Relaxed point defects in SrSnO3 (Pnma)

Each is one defect in a periodic cell, named by the atoms that it adds and removes. Nearby atoms may have rearranged, and its site needn't be the most stable one. Unless it was free, the lattice is the bulk crystal's, which may come from another functional.

Sr in place of one O atom (O47Sn16Sr17, charge +1, atomic moments summing to 0.9 μB), loosely relaxed in r2SCAN:
80
Lattice="0 0 11.4427 -5.7294 -8.0874 5.7214 5.7294 -8.0874 5.7214" pbc="T T T"
Sn -2.89 -4.086 2.933
Sr 0.008 -2.07 3.066
O 1.252 -3.837 4.114
O -1.669 -4.008 4.57
O 0.065 -6.095 5.437
Sr -2.675 -6.134 5.682
Sn -0.015 -4.08 5.744
Sn 0 -0.016 5.726
Sr 2.923 -6.149 5.759
O -0.045 -2.045 6.001
O 1.735 -8.245 6.835
O 1.627 -4.271 6.904
O -4.112 -7.745 6.952
O -1.226 -7.838 7.327
O 4.517 -7.977 7.39
O -1.263 -4.313 7.379
O -2.839 -10.149 8.141
Sr -0.12 -10.13 8.493
Sn 2.798 -4.07 8.531
Sn -2.854 -8.151 8.565
Sn 2.819 -8.087 8.642
Sr 0.028 -6.073 8.611
Sr -0.272 -2.071 8.602
O 3.041 -10.123 8.76
O 2.678 -6.096 8.771
O -2.85 -6.185 8.971
O 1.127 -11.953 9.722
O 1.142 -8.295 9.75
O 1.162 -3.835 9.747
O -4.473 -8.402 9.827
O -1.645 -11.815 10.167
O -1.62 -8.476 10.175
O 4.063 -8.167 10.266
O -1.633 -3.634 10.35
O -0.265 -14.196 11.046
O -0.227 -6.075 11.087
Sn -0.049 -12.161 11.387
Sr -3.044 -10.128 11.4
Sr 2.717 -10.139 11.36
Sn -0.032 -8.102 11.411
Sr 3.037 -6.061 11.379
Sn 0.061 -4.091 11.437
Sr -2.777 -6.026 11.465
O 0.127 -10.13 11.783
O 0.282 -2.017 11.88
O 1.61 -12.551 12.471
O -4.088 -7.872 12.62
O 1.612 -7.704 12.585
O 1.645 -4.427 12.674
O -1.232 -12.374 13.071
O -1.26 -7.885 13.056
O 4.528 -7.788 13.078
O -1.164 -4.166 13.176
O -2.839 -10.12 13.942
O 2.825 -10.011 13.855
Sr -0.394 -10.067 14.148
Sr 0.115 -14.258 14.234
Sn 2.736 -12.281 14.192
Sn 2.851 -8.006 14.195
Sn -2.933 -8.092 14.259
Sr 0.131 -6.071 14.266
Sn 2.875 -4.068 14.282
O -3.036 -6.08 14.541
O 2.857 -6.064 14.71
O 1.065 -8.223 15.341
O -4.574 -8.353 15.462
O -1.762 -12.012 15.89
O -1.719 -8.234 15.896
O 4.003 -8.512 15.978
Sr 1.965 -10.232 16.086
O 0.069 -14.203 16.793
Sn -0.047 -12.188 17.089
Sr -2.945 -10.124 17.074
Sn -5.686 -8.071 17.125
Sn -0.04 -8.079 17.133
O -0.217 -10.081 17.288
Sr 3.698 -10.123 17.985
O 1.776 -12.026 18.318
O -1.22 -12.427 18.741
Sr 0.094 -14.149 20.012
